Relaxed structures: P-3m1 Ag2F(01-11) on Fm-3m TaN(100)

2 cells of Ag2F(01-11) on 4 of TaN(100), with [2-1-10] along [011]; the film is strained by +4.5% and −0.9% in the plane and −1.1% along its normal. The learned potential PET-MAD placed the film on the substrate, for up to three pairs of terminations. DFT then relaxed up to 6 Å on each side of the interface, with the rest of the substrate held and the rest of the film rigid, and the same atoms of each slab alone.

The interface (20 Ag, 10 F, 24 N and 24 Ta atoms), relaxed in r2SCAN+rVV10:
78
Lattice="3.1032 0 0 0 12.4126 0 0 0 38.4" pbc="T T F"
N 2.826 3.003 7.425
N 2.826 6.106 7.425
N 2.826 9.209 7.425
N 2.826 12.312 7.425
Ta 1.272 1.448 7.786
Ta 1.272 4.551 7.786
Ta 1.272 7.654 7.786
Ta 1.272 10.757 7.786
Ta 2.865 3.025 9.711
Ta 2.865 6.128 9.711
Ta 2.865 9.231 9.711
Ta 2.865 12.334 9.711
N 1.314 1.476 9.962
N 1.314 4.579 9.962
N 1.314 7.683 9.962
N 1.314 10.786 9.962
N 2.802 3.011 11.966
N 2.802 6.114 11.966
N 2.802 9.217 11.966
N 2.802 12.32 11.966
Ta 1.259 1.462 12.177
Ta 1.259 4.565 12.177
Ta 1.259 7.668 12.177
Ta 1.259 10.771 12.177
Ta 3.085 0.135 14.151
Ta 3.063 3.283 14.158
Ta 3.074 6.358 14.17
Ta 3.096 9.438 14.157
N 1.519 1.714 14.359
N 1.517 4.814 14.441
N 1.527 7.897 14.446
N 1.534 10.988 14.375
N 2.959 0.045 16.331
N 3.017 3.115 16.41
N 3.015 6.292 16.442
N 2.957 9.421 16.414
Ta 1.434 1.547 16.565
Ta 1.381 10.961 16.585
Ta 1.475 4.686 16.667
Ta 1.43 7.87 16.679
Ta 3.077 0.135 18.581
Ta 3.035 3.345 18.622
Ta 0.017 9.377 18.65
N 1.507 1.727 18.718
Ta 3.045 6.348 18.708
N 1.541 10.968 18.757
N 1.493 4.842 18.936
N 1.532 7.879 18.959
F 3.083 0.142 20.604
F 3.069 6.331 20.757
Ag 3.102 2.194 21.531
Ag 1.546 4.39 21.481
Ag 1.548 8.271 21.473
Ag 0.001 10.465 21.52
F 1.543 5.709 23.512
F 3.101 11.852 23.483
Ag 3.1 7.549 23.742
Ag 1.55 1.323 23.755
Ag 3.099 3.691 23.83
Ag 1.549 9.861 23.836
Ag 3.101 0.421 26.002
Ag 1.55 6.628 26.002
Ag 1.547 2.813 26.104
F 3.1 4.718 26.056
Ag 3.098 9.02 26.104
F 1.548 10.924 26.056
F 1.554 3.67 28.338
Ag 3.097 5.628 28.308
F 0.002 9.876 28.338
Ag 1.546 11.835 28.308
Ag 3.097 1.795 28.429
Ag 1.545 8.002 28.429
Ag 1.541 4.69 30.603
Ag 3.093 10.896 30.603
Ag 1.541 0.877 30.701
Ag 3.093 7.083 30.701
F 0.002 2.786 30.847
F 1.554 8.992 30.847

The strained slab of P-3m1 Ag2F(01-11) alone (20 Ag and 10 F atoms), relaxed in r2SCAN+rVV10:
30
Lattice="3.1032 0 0 0 12.4126 0 0 0 23.04" pbc="T T F"
F 1.431 0.162 6.778
F 2.989 6.368 6.777
Ag 2.986 2.083 6.874
Ag 1.435 8.29 6.874
Ag 1.434 4.467 6.973
Ag 2.983 10.673 6.974
Ag 1.432 1.15 9.155
F 1.433 5.465 9.243
Ag 2.985 7.357 9.154
F 2.982 11.67 9.244
Ag 2.983 3.517 9.26
Ag 1.431 9.723 9.26
Ag 2.984 0.158 11.477
F 2.983 4.454 11.53
Ag 1.433 6.364 11.477
F 1.431 10.661 11.53
Ag 1.43 2.549 11.579
Ag 2.981 8.756 11.579
F 1.437 3.406 13.813
Ag 2.981 5.364 13.783
F 2.988 9.612 13.813
Ag 1.429 11.571 13.783
Ag 2.98 1.532 13.904
Ag 1.429 7.738 13.904
Ag 1.424 4.426 16.078
Ag 2.976 10.632 16.078
Ag 1.424 0.613 16.176
Ag 2.976 6.82 16.176
F 2.988 2.522 16.322
F 1.437 8.729 16.322
